Relaxed structures: Al0.4375Ga0.5625Sb/In0.875Ga0.125As on GaSb(001)

Each layer is strained to the substrate's lattice, and an alloy is one quasirandom cell.

A superlattice of the two layers (Al10As24Ga17In21Sb24), relaxed in r2SCAN:
96
Lattice="8.6394 0 0 0 8.6394 0 0 0 36.3178" pbc="T T T"
Al 0.005 0.001 0.737
Ga 4.319 0.001 0.819
Al 0.006 4.32 0.769
Ga 4.319 4.32 0.822
Sb 6.495 0.004 2.317
Sb 2.156 4.325 2.328
Sb 6.486 4.317 2.325
Sb 2.147 8.634 2.318
Ga 6.479 6.479 3.847
Al 2.159 2.16 3.86
Ga 6.477 2.161 3.854
Ga 2.162 6.479 3.852
Sb 4.33 2.159 5.396
Sb 8.627 2.166 5.393
Sb 4.322 6.482 5.382
Sb 8.638 6.474 5.379
Ga 4.326 4.325 6.918
Ga 8.634 4.325 6.92
Ga 4.326 8.635 6.919
Al 8.633 8.635 6.924
Sb 2.162 4.32 8.448
Sb 2.17 0.001 8.452
Sb 6.479 4.328 8.461
Sb 6.469 8.63 8.466
Al 2.164 2.159 10.001
Al 6.475 2.158 10.006
Al 2.162 6.481 9.997
Ga 6.47 6.479 10
Sb 0.001 2.15 11.55
Sb 4.326 6.479 11.544
Sb 8.628 6.489 11.535
Sb 4.319 2.161 11.555
Ga 4.324 4.325 13.078
Al 8.635 4.326 13.074
Ga 4.324 8.634 13.084
Al 8.634 8.632 13.114
Sb 2.169 4.327 14.601
Sb 6.469 4.32 14.614
Sb 2.189 8.628 14.638
Sb 6.449 0 14.653
Al 2.188 2.176 16.161
Ga 6.447 2.179 16.168
Ga 2.19 6.459 16.16
Ga 6.449 6.461 16.168
Sb 8.634 2.16 17.632
Sb 0.003 6.479 17.632
Sb 4.323 2.249 17.738
Sb 4.317 6.394 17.736
In 0 0.002 19.377
In 4.322 0.004 19.387
Ga 4.32 4.319 19.374
In 8.639 4.318 19.376
As 2.259 4.309 20.8
As 6.38 4.319 20.789
As 2.159 0.016 20.891
As 6.483 0.006 20.883
In 2.178 6.461 22.347
In 6.462 6.46 22.348
In 2.179 2.183 22.397
In 6.462 2.184 22.364
As 8.638 6.468 23.841
As 4.341 2.16 23.92
As 8.62 2.17 23.889
As 4.321 6.481 23.871
In 4.343 4.343 25.399
In 8.615 4.342 25.39
In 4.342 8.617 25.406
In 8.613 8.616 25.397
As 2.166 0 26.885
As 2.158 4.321 26.855
As 6.48 4.418 26.946
As 6.466 8.535 26.976
In 2.182 2.178 28.374
In 6.463 2.174 28.374
In 2.175 6.463 28.373
Ga 6.459 6.455 28.375
As 8.537 6.478 29.748
As 0.002 2.157 29.839
As 4.416 6.383 29.831
As 4.324 2.256 29.919
Ga 4.345 4.338 31.288
In 8.621 4.343 31.294
In 4.343 8.617 31.296
In 8.617 8.613 31.298
As 2.265 4.344 32.682
As 6.379 4.323 32.728
As 6.478 -0.001 32.825
As 2.162 8.62 32.775
In 2.189 2.185 34.234
In 6.456 2.186 34.283
In 2.189 6.457 34.274
In 6.455 6.456 34.287
As 0.015 2.181 35.774
As 4.309 2.163 35.823
As 0.004 6.46 35.786
As 4.32 6.478 35.837
